Relaxed surfaces of NiCuSn2 (P-3m1)

Miller indices refer to the conventional cell with roughly a = 4.1 Å, c = 5.0 Å. A slab's termination, or an adsorbate's site, needn't be the most stable one. Unless it was free, the lattice is the bulk crystal's, which may come from another functional.

A (10-10) slab with CO added as an adsorbate (CCu6Ni6OSn12), relaxed in RPBE with the first 16 atoms held:
26
Lattice="4.1074 5.1732 0 -4.1074 5.1732 0 0 0 23.7657" pbc="T T F"
Sn 0 3.94 6.025
Sn 0 9.113 6.025
Ni -2.054 5.116 7.113
Ni 2.054 5.116 7.113
Cu -2.054 7.701 7.099
Cu 2.054 7.701 7.099
Sn 0 1.2 8.214
Sn 0 6.373 8.214
Sn -2.054 3.978 9.448
Sn 2.054 3.978 9.448
Ni 0 0 10.633
Cu 0 2.587 10.633
Ni 0 5.173 10.633
Cu 0 7.76 10.633
Sn -2.054 6.369 11.818
Sn 2.054 6.369 11.818
Sn 0.023 4.066 13.027
Sn -0.022 9.239 13.027
Cu -2.053 2.698 14.031
Cu 2.054 2.684 14.135
Ni 2.055 5.281 14.183
Ni -2.053 5.201 14.425
Sn -0.043 1.4 15.19
Sn 0.045 6.574 15.19
C -2.052 4.51 16.072
O -2.052 4.143 17.178
